Relaxed structures from a DFT study of the etch step (*Ge)2(*GeH)GeH + CF2(g) → (*Ge)(*GeH)GeH-CF2-*Ge (CF2 inserting into the Ge-Ge back bond) on Ge(100)-(2×1), with one H on each dimer atom

They can include metastable forms, forms that only their symmetry keeps from distorting, and reference structures, such as a clean host or a free molecule. Many lattices were held, and may come from another functional. Learned potentials proposed many of the starting structures, and made any amorphous part.

A slab (1 C, 2 F, 56 Ge and 24 H atoms), relaxed in r2SCAN+rVV10 with the first 32 atoms held:
83
Lattice="11.3135 0 0 0 11.3135 0 0 0 25" pbc="T T F"
H 3.677 0.849 6.007
H 9.331 0.846 6
H 4.808 1.98 6.007
H 10.467 1.982 6
H 0.846 3.674 6
H 6.505 3.677 6.007
H 1.982 4.811 6
H 7.637 4.808 6.007
H 3.674 6.503 6
H 9.334 6.505 6.007
H 4.811 7.639 6
H 10.465 7.637 6.007
H 0.849 9.334 6.007
H 6.503 9.331 6
H 1.98 10.465 6.007
H 7.639 10.467 6
Ge 2.828 0 6.937
Ge 8.485 0 6.937
Ge 0 2.828 6.937
Ge 5.657 2.828 6.937
Ge 2.828 5.657 6.937
Ge 8.485 5.657 6.937
Ge 0 8.485 6.937
Ge 5.657 8.485 6.937
Ge 1.414 1.414 8.352
Ge 7.071 1.414 8.352
Ge 4.243 4.243 8.352
Ge 9.899 4.243 8.352
Ge 1.414 7.071 8.352
Ge 7.071 7.071 8.352
Ge 4.243 9.899 8.352
Ge 9.899 9.899 8.352
Ge 0.015 5.639 9.742
Ge 11.289 0.024 9.758
Ge 2.817 2.847 9.764
Ge 8.496 2.808 9.767
Ge 5.635 5.678 9.765
Ge 2.861 8.45 9.759
Ge 8.454 8.515 9.765
Ge 5.674 11.307 9.785
Ge 4.27 1.462 11.143
Ge 7.075 4.259 11.11
Ge 9.913 7.084 11.075
Ge 1.432 9.901 11.063
Ge 1.395 4.237 11.216
Ge 9.881 1.408 11.256
Ge 4.239 7.049 11.277
Ge 7.055 9.888 11.283
Ge 8.541 5.642 12.444
Ge 0.002 8.515 12.434
Ge 2.86 11.286 12.435
Ge 5.662 2.915 12.56
Ge 8.46 0.016 12.738
Ge 0.02 2.809 12.684
Ge 2.755 5.651 12.691
Ge 5.662 8.443 12.761
Ge 1.463 1.259 13.953
Ge 9.89 4.311 13.996
Ge 7.261 6.987 14.003
Ge 1.326 7.18 13.989
Ge 9.992 9.847 13.995
Ge 4.169 9.961 14.032
Ge 6.98 1.521 14.073
Ge 4.093 4.107 14.059
Ge 9.078 7.992 15.248
Ge 5.102 0.522 15.303
Ge 3.244 2.185 15.28
Ge 8.126 3.285 15.338
Ge 10.815 6.198 15.267
Ge 2.292 9.012 15.283
Ge 0.523 10.769 15.266
F 4.307 6.476 15.546
C 4.814 5.178 15.628
Ge 6.786 5.319 15.718
H 2.802 2.536 16.712
H 8.651 2.806 16.712
H 11.207 5.816 16.713
H 8.656 8.352 16.69
H 2.648 8.622 16.733
H 0.142 11.203 16.7
H 5.466 0.147 16.758
F 4.294 4.677 16.799
H 7.123 5.895 17.108

A slab (1 C, 2 F, 56 Ge and 24 H atoms), relaxed in r2SCAN+rVV10 with the first 32 atoms held:
83
Lattice="11.3135 0 0 0 11.3135 0 0 0 25" pbc="T T F"
H 3.677 0.849 6.007
H 9.331 0.846 6
H 4.808 1.98 6.007
H 10.467 1.982 6
H 0.846 3.674 6
H 6.505 3.677 6.007
H 1.982 4.811 6
H 7.637 4.808 6.007
H 3.674 6.503 6
H 9.334 6.505 6.007
H 4.811 7.639 6
H 10.465 7.637 6.007
H 0.849 9.334 6.007
H 6.503 9.331 6
H 1.98 10.465 6.007
H 7.639 10.467 6
Ge 2.828 0 6.937
Ge 8.485 0 6.937
Ge 0 2.828 6.937
Ge 5.657 2.828 6.937
Ge 2.828 5.657 6.937
Ge 8.485 5.657 6.937
Ge 0 8.485 6.937
Ge 5.657 8.485 6.937
Ge 1.414 1.414 8.352
Ge 7.071 1.414 8.352
Ge 4.243 4.243 8.352
Ge 9.899 4.243 8.352
Ge 1.414 7.071 8.352
Ge 7.071 7.071 8.352
Ge 4.243 9.899 8.352
Ge 9.899 9.899 8.352
Ge 11.295 0.017 9.761
Ge 8.511 2.802 9.763
Ge 2.805 2.854 9.762
Ge 0.025 5.634 9.762
Ge 5.637 5.675 9.762
Ge 2.856 8.456 9.762
Ge 8.463 8.508 9.762
Ge 5.68 11.292 9.763
Ge 4.248 1.422 11.091
Ge 7.073 4.239 11.093
Ge 9.905 7.073 11.092
Ge 1.419 9.892 11.09
Ge 9.905 1.41 11.261
Ge 1.42 4.248 11.266
Ge 4.246 7.064 11.265
Ge 7.073 9.901 11.262
Ge 2.838 11.309 12.447
Ge 5.657 2.834 12.471
Ge 8.494 5.651 12.453
Ge 0.01 8.479 12.467
Ge 0.008 2.826 12.719
Ge 2.838 5.652 12.743
Ge 5.664 8.477 12.722
Ge 8.491 11.311 12.726
Ge 1.506 1.33 14.005
Ge 6.999 1.496 14.02
Ge 4.332 4.162 14.047
Ge 9.826 4.319 14.015
Ge 7.164 6.983 14.01
Ge 1.344 7.149 14.038
Ge 9.986 9.815 14.021
Ge 4.171 9.977 14.009
Ge 5.138 0.521 15.276
Ge 3.366 2.282 15.28
Ge 7.968 3.356 15.284
Ge 6.207 5.128 15.286
Ge 10.784 6.181 15.283
Ge 9.018 7.95 15.279
Ge 2.307 9.028 15.279
Ge 0.537 10.79 15.275
H 5.511 0.135 16.728
H 2.963 2.618 16.734
H 8.349 2.979 16.736
H 5.862 5.526 16.733
H 11.126 5.785 16.738
H 8.63 8.326 16.729
H 2.703 8.687 16.733
H 0.161 11.176 16.726
C 2.84 5.658 17.381
F 3.524 4.885 18.181
F 2.137 6.413 18.181

A slab (1 C, 2 F, 56 Ge and 24 H atoms), relaxed in r2SCAN+rVV10 with the first 32 atoms held:
83
Lattice="11.3135 0 0 0 11.3135 0 0 0 25" pbc="T T F"
H 3.677 0.849 6.007
H 9.331 0.846 6
H 4.808 1.98 6.007
H 10.467 1.982 6
H 0.846 3.674 6
H 6.505 3.677 6.007
H 1.982 4.811 6
H 7.637 4.808 6.007
H 3.674 6.503 6
H 9.334 6.505 6.007
H 4.811 7.639 6
H 10.465 7.637 6.007
H 0.849 9.334 6.007
H 6.503 9.331 6
H 1.98 10.465 6.007
H 7.639 10.467 6
Ge 2.828 0 6.937
Ge 8.485 0 6.937
Ge 0 2.828 6.937
Ge 5.657 2.828 6.937
Ge 2.828 5.657 6.937
Ge 8.485 5.657 6.937
Ge 0 8.485 6.937
Ge 5.657 8.485 6.937
Ge 1.414 1.414 8.352
Ge 7.071 1.414 8.352
Ge 4.243 4.243 8.352
Ge 9.899 4.243 8.352
Ge 1.414 7.071 8.352
Ge 7.071 7.071 8.352
Ge 4.243 9.899 8.352
Ge 9.899 9.899 8.352
Ge 11.295 0.018 9.762
Ge 8.511 2.802 9.762
Ge 2.805 2.854 9.762
Ge 0.024 5.636 9.762
Ge 5.636 5.675 9.762
Ge 2.854 8.457 9.763
Ge 8.462 8.508 9.762
Ge 5.68 11.291 9.763
Ge 4.243 1.417 11.092
Ge 7.071 4.236 11.092
Ge 9.903 7.072 11.091
Ge 1.414 9.89 11.093
Ge 9.905 1.411 11.261
Ge 1.423 4.251 11.265
Ge 4.239 7.059 11.266
Ge 7.068 9.894 11.262
Ge 5.656 2.828 12.468
Ge 8.491 5.65 12.451
Ge 0.009 8.472 12.47
Ge 2.834 11.305 12.453
Ge 0.012 2.829 12.718
Ge 5.655 8.471 12.722
Ge 8.491 11.305 12.716
Ge 2.835 5.65 12.751
Ge 1.504 1.331 14.01
Ge 6.997 1.481 14.008
Ge 9.824 4.317 14.01
Ge 7.154 6.976 14.008
Ge 9.979 9.813 14.013
Ge 4.161 9.966 14.016
Ge 4.33 4.155 14.051
Ge 1.336 7.14 14.054
Ge 5.144 0.505 15.273
Ge 3.378 2.265 15.281
Ge 7.972 3.336 15.27
Ge 6.217 5.107 15.282
Ge 10.759 6.187 15.286
Ge 9.002 7.956 15.272
Ge 2.282 9.036 15.284
Ge 0.517 10.798 15.272
H 5.523 0.129 16.725
H 3.005 2.591 16.745
H 8.355 2.961 16.721
H 5.894 5.48 16.74
H 8.616 8.335 16.722
H 2.653 8.715 16.749
H 0.14 11.181 16.723
C 2.835 5.658 16.836
H 11.079 5.815 16.751
F 2.104 4.923 17.633
F 3.563 6.385 17.642

A slab (1 C, 2 F, 56 Ge and 24 H atoms), relaxed in r2SCAN+rVV10 with the first 32 atoms held:
83
Lattice="11.3135 0 0 0 11.3135 0 0 0 25" pbc="T T F"
H 3.677 0.849 6.007
H 9.331 0.846 6
H 4.808 1.98 6.007
H 10.467 1.982 6
H 0.846 3.674 6
H 6.505 3.677 6.007
H 1.982 4.811 6
H 7.637 4.808 6.007
H 3.674 6.503 6
H 9.334 6.505 6.007
H 4.811 7.639 6
H 10.465 7.637 6.007
H 0.849 9.334 6.007
H 6.503 9.331 6
H 1.98 10.465 6.007
H 7.639 10.467 6
Ge 2.828 0 6.937
Ge 8.485 0 6.937
Ge 0 2.828 6.937
Ge 5.657 2.828 6.937
Ge 2.828 5.657 6.937
Ge 8.485 5.657 6.937
Ge 0 8.485 6.937
Ge 5.657 8.485 6.937
Ge 1.414 1.414 8.352
Ge 7.071 1.414 8.352
Ge 4.243 4.243 8.352
Ge 9.899 4.243 8.352
Ge 1.414 7.071 8.352
Ge 7.071 7.071 8.352
Ge 4.243 9.899 8.352
Ge 9.899 9.899 8.352
Ge 0.015 5.639 9.743
Ge 11.288 0.024 9.758
Ge 2.818 2.847 9.762
Ge 8.496 2.807 9.768
Ge 5.636 5.677 9.766
Ge 2.862 8.448 9.759
Ge 8.454 8.515 9.764
Ge 5.674 11.307 9.785
Ge 4.27 1.463 11.143
Ge 7.074 4.256 11.113
Ge 9.912 7.084 11.075
Ge 1.429 9.897 11.062
Ge 1.397 4.237 11.215
Ge 9.882 1.409 11.255
Ge 4.24 7.048 11.276
Ge 7.056 9.887 11.283
Ge 8.541 5.641 12.445
Ge 0.003 8.51 12.436
Ge 2.86 11.282 12.431
Ge 5.662 2.914 12.563
Ge 8.461 0.015 12.737
Ge 0.023 2.807 12.682
Ge 2.76 5.649 12.693
Ge 5.663 8.441 12.761
Ge 1.464 1.255 13.949
Ge 9.893 4.311 13.993
Ge 7.261 6.985 14.005
Ge 1.33 7.178 13.992
Ge 9.992 9.845 13.995
Ge 4.172 9.962 14.028
Ge 6.981 1.519 14.073
Ge 4.093 4.104 14.066
Ge 9.077 7.992 15.249
Ge 5.103 0.52 15.304
Ge 3.242 2.179 15.282
Ge 8.132 3.281 15.335
Ge 10.816 6.197 15.268
Ge 2.296 9.014 15.282
Ge 0.523 10.769 15.265
C 4.82 5.161 15.644
F 4.298 6.453 15.591
Ge 6.791 5.314 15.718
H 2.794 2.524 16.714
H 8.658 2.801 16.708
H 11.205 5.815 16.715
H 8.654 8.352 16.692
H 2.654 8.626 16.732
H 0.143 11.205 16.698
H 5.466 0.14 16.758
F 4.319 4.633 16.813
H 7.135 5.89 17.106

A slab (1 C, 2 F, 56 Ge and 24 H atoms), relaxed in r2SCAN+rVV10 with the first 32 atoms held:
83
Lattice="11.3135 0 0 0 11.3135 0 0 0 25" pbc="T T F"
H 3.677 0.848 6.007
H 9.331 0.846 6
H 4.808 1.98 6.007
H 10.467 1.982 6
H 0.846 3.674 6
H 6.505 3.677 6.007
H 1.982 4.811 6
H 7.637 4.808 6.007
H 3.674 6.503 6
H 9.334 6.505 6.007
H 4.811 7.639 6
H 10.465 7.637 6.007
H 0.848 9.334 6.007
H 6.503 9.331 6
H 1.98 10.465 6.007
H 7.639 10.467 6
Ge 2.828 0 6.937
Ge 8.485 0 6.937
Ge 0 2.828 6.937
Ge 5.657 2.828 6.937
Ge 2.828 5.657 6.937
Ge 8.485 5.657 6.937
Ge 0 8.485 6.937
Ge 5.657 8.485 6.937
Ge 1.414 1.414 8.352
Ge 7.071 1.414 8.352
Ge 4.243 4.243 8.352
Ge 9.899 4.243 8.352
Ge 1.414 7.071 8.352
Ge 7.071 7.071 8.352
Ge 4.243 9.899 8.352
Ge 9.899 9.899 8.352
Ge 5.675 11.299 9.744
Ge 11.29 0.024 9.76
Ge 8.505 2.817 9.768
Ge 2.8 2.858 9.766
Ge 0.007 5.64 9.786
Ge 5.637 5.677 9.767
Ge 2.866 8.45 9.76
Ge 8.466 8.497 9.764
Ge 4.232 1.403 11.079
Ge 7.056 4.238 11.115
Ge 9.852 7.045 11.145
Ge 1.417 9.883 11.064
Ge 7.076 9.917 11.217
Ge 9.905 1.432 11.256
Ge 1.427 4.258 11.284
Ge 4.267 7.073 11.278
Ge 2.803 -0.001 12.437
Ge 0.033 8.453 12.436
Ge 5.673 2.775 12.453
Ge 8.401 5.651 12.564
Ge 11.298 2.854 12.738
Ge 5.665 8.555 12.693
Ge 8.507 11.291 12.686
Ge 2.874 5.649 12.764
Ge 1.469 1.323 13.997
Ge 7.006 1.422 14
Ge 4.329 4.054 14.015
Ge 1.356 7.144 14.034
Ge 10.059 9.851 13.954
Ge 4.137 9.987 13.992
Ge 9.796 4.335 14.076
Ge 7.211 7.221 14.064
Ge 5.12 0.497 15.273
Ge 3.322 2.235 15.255
Ge 8.037 3.185 15.341
Ge 10.796 6.212 15.307
Ge 9.134 8.072 15.284
Ge 2.304 9.021 15.286
Ge 0.548 10.793 15.268
C 6.145 6.499 15.639
F 4.85 7.011 15.57
Ge 6.003 4.527 15.724
H 5.502 0.101 16.718
H 2.958 2.655 16.698
H 8.517 2.661 16.715
H 8.782 8.518 16.715
H 2.694 8.664 16.736
H 0.111 11.174 16.702
H 11.173 5.845 16.761
F 6.657 7.013 16.809
H 5.43 4.186 17.114
